Relaxed structures: P-3m1 HfSe2(0001) on P21/c Ag2SiS3(10-1)

6 cells of HfSe2(0001) on 1 of Ag2SiS3(10-1), with [1-100] along [010]; the film is strained by +2.4% and +1.7% in the plane and −1.4% along its normal. The learned potential PET-MAD placed the film on the substrate, for up to three pairs of terminations. DFT then relaxed up to 6 Å on each side of the interface, with the rest of the substrate held and the rest of the film rigid, and the same atoms of each slab alone.

The interface (24 Ag, 24 Hf, 36 S, 48 Se and 12 Si atoms), relaxed in r2SCAN+rVV10:
144
Lattice="6.6115 0 0 0 11.5389 0 0 0 57.6" pbc="T T F"
S 4.198 0.822 6.553
S 4.877 8.892 6.597
Ag 2.662 9.858 6.673
S 0.827 11.297 7.236
Si 5.295 10.809 7.342
Ag 3.349 1.84 8.619
Ag 3.798 8.373 8.918
Si 0.85 11.022 9.379
S 5.342 10.746 9.574
Ag 0.905 3.632 9.693
S 4.996 3.421 9.76
S 5.479 6.8 9.937
S 1.849 9.319 10.131
S 1.556 1.223 10.358
S 2.246 5.504 10.575
Si 4.414 5.214 10.695
Ag 3.842 0.478 11.116
Ag 0.186 8.002 11.707
Ag 6.21 2.492 11.908
Ag 2.574 9.777 12.548
Si 2.28 5.275 12.764
S 4.436 4.983 12.886
S 4.982 9.268 13.101
S 4.6 1.23 13.322
S 1.294 3.565 13.452
S 1.676 7.066 13.672
S 1.13 11.351 13.887
Si 5.585 11.059 14.009
Ag 5.88 6.557 14.225
Ag 3.083 2.45 14.985
Ag 3.529 8.254 15.079
Ag 0.731 4.146 15.839
Si 1.026 11.183 16.055
S 5.482 10.891 16.177
S 4.935 3.637 16.392
S 5.317 7.139 16.612
S 2.011 9.474 16.743
S 1.629 1.436 16.963
S 2.176 5.721 17.178
Si 4.332 5.429 17.3
Ag 4.037 0.927 17.516
Ag 0.223 8.358 18.276
Ag 6.388 2.624 18.37
Ag 2.574 10.055 19.13
Si 2.28 5.553 19.346
S 4.436 5.261 19.468
S 4.982 9.546 19.683
S 4.6 1.508 19.903
S 1.294 3.843 20.034
S 1.676 7.345 20.254
S 1.13 0.091 20.469
Si 5.585 11.338 20.591
Ag 5.88 6.836 20.807
Ag 2.921 2.614 21.468
Ag 3.489 8.596 21.658
Ag 0.583 4.572 22.267
Si 1.119 11.388 22.664
S 5.553 11.109 22.782
S 4.88 3.862 22.988
S 5.184 7.321 23.211
S 2.148 9.781 23.424
S 1.724 1.645 23.602
Ag 4.246 1.458 23.68
S 2.075 5.904 23.741
Si 4.199 5.619 23.971
Ag 0.417 8.264 24.522
Ag 0.028 3.207 24.704
Si 2.013 5.819 25.956
S 4.173 5.373 26.114
S 0.888 4.271 26.729
S 1.617 7.745 26.684
Ag 5.945 6.824 27.056
Se 5.492 0.019 29.603
Se 2.189 1.951 29.621
Se 5.482 3.871 29.638
Se 5.475 7.694 29.623
Se 2.188 9.627 29.63
Se 2.185 5.782 29.668
Hf 3.283 0.021 31.137
Hf 6.589 1.943 31.136
Hf 6.597 9.65 31.136
Hf 3.285 3.858 31.17
Hf 6.593 5.768 31.18
Hf 3.266 7.706 31.175
Se 1.073 0.019 32.666
Se 4.386 1.925 32.679
Se 1.069 3.846 32.691
Se 4.384 5.79 32.697
Se 1.058 7.721 32.679
Se 4.392 9.637 32.665
Se 5.477 0.014 35.781
Se 2.171 1.937 35.781
Se 5.477 3.861 35.781
Se 2.171 5.784 35.781
Se 5.477 7.707 35.781
Se 2.171 9.63 35.781
Hf 3.273 0.017 37.301
Hf 6.579 1.94 37.301
Hf 3.273 3.863 37.301
Hf 6.579 5.786 37.301
Hf 3.273 7.709 37.301
Hf 6.579 9.633 37.301
Se 1.064 0.017 38.821
Se 4.37 1.94 38.821
Se 1.064 3.863 38.821
Se 4.37 5.786 38.821
Se 1.064 7.709 38.821
Se 4.37 9.633 38.821
Se 5.477 0.014 41.885
Se 2.171 1.937 41.885
Se 5.477 3.861 41.885
Se 2.171 5.784 41.885
Se 5.477 7.707 41.885
Se 2.171 9.63 41.885
Hf 3.273 0.017 43.406
Hf 6.579 1.94 43.406
Hf 3.273 3.863 43.406
Hf 6.579 5.786 43.406
Hf 3.273 7.709 43.406
Hf 6.579 9.633 43.406
Se 1.064 0.017 44.925
Se 4.37 1.94 44.925
Se 1.064 3.863 44.925
Se 4.37 5.786 44.925
Se 1.064 7.709 44.925
Se 4.37 9.633 44.925
Se 5.46 0.018 48.023
Se 2.154 1.941 48.023
Se 5.46 3.864 48.023
Se 2.154 5.787 48.023
Se 5.46 7.71 48.023
Se 2.154 9.633 48.023
Hf 3.254 0.013 49.54
Hf 6.559 1.936 49.54
Hf 3.254 3.859 49.54
Hf 6.559 5.782 49.54
Hf 3.254 7.705 49.54
Hf 6.559 9.628 49.54
Se 1.046 0.018 51.057
Se 4.352 1.941 51.057
Se 1.046 3.865 51.057
Se 4.352 5.788 51.057
Se 1.046 7.711 51.057
Se 4.352 9.634 51.057

The strained slab of P-3m1 HfSe2(0001) alone (24 Hf and 48 Se atoms), relaxed in r2SCAN+rVV10:
72
Lattice="6.6115 0 0 0 11.5389 0 0 0 34.56" pbc="T T F"
Se 5.49 0.015 6.56
Se 2.185 1.938 6.56
Se 5.49 3.861 6.56
Se 2.185 5.784 6.56
Se 5.49 7.707 6.56
Se 2.185 9.63 6.56
Hf 3.283 0.015 8.085
Hf 6.589 1.938 8.085
Hf 3.283 3.861 8.085
Hf 6.589 5.784 8.085
Hf 3.283 7.707 8.085
Hf 6.589 9.63 8.085
Se 1.076 0.015 9.609
Se 4.382 1.938 9.609
Se 1.076 3.861 9.609
Se 4.382 5.784 9.609
Se 1.076 7.707 9.609
Se 4.382 9.63 9.609
Se 5.485 0.014 12.71
Se 2.179 1.937 12.71
Se 5.485 3.86 12.71
Se 2.179 5.783 12.71
Se 5.485 7.706 12.71
Se 2.179 9.629 12.71
Hf 3.281 0.016 14.23
Hf 6.587 1.939 14.23
Hf 3.281 3.862 14.23
Hf 6.587 5.786 14.23
Hf 3.281 7.709 14.23
Hf 6.587 9.632 14.23
Se 1.072 0.016 15.75
Se 4.378 1.939 15.75
Se 1.072 3.862 15.75
Se 4.378 5.785 15.75
Se 1.072 7.709 15.75
Se 4.378 9.632 15.75
Se 5.485 0.014 18.814
Se 2.179 1.937 18.814
Se 5.485 3.86 18.814
Se 2.179 5.783 18.814
Se 5.485 7.706 18.814
Se 2.179 9.629 18.814
Hf 3.281 0.016 20.334
Hf 6.587 1.939 20.334
Hf 3.281 3.862 20.334
Hf 6.587 5.786 20.334
Hf 3.281 7.709 20.334
Hf 6.587 9.632 20.334
Se 1.072 0.016 21.854
Se 4.378 1.939 21.854
Se 1.072 3.862 21.854
Se 4.378 5.785 21.854
Se 1.072 7.709 21.854
Se 4.378 9.632 21.854
Se 5.468 0.017 24.953
Se 2.162 1.94 24.953
Se 5.468 3.863 24.953
Se 2.162 5.787 24.953
Se 5.468 7.71 24.953
Se 2.162 9.633 24.953
Hf 3.261 0.012 26.469
Hf 6.567 1.935 26.469
Hf 3.261 3.858 26.469
Hf 6.567 5.781 26.469
Hf 3.261 7.704 26.469
Hf 6.567 9.628 26.469
Se 1.054 0.018 27.986
Se 4.36 1.941 27.986
Se 1.054 3.864 27.986
Se 4.36 5.787 27.986
Se 1.054 7.71 27.986
Se 4.36 9.633 27.986
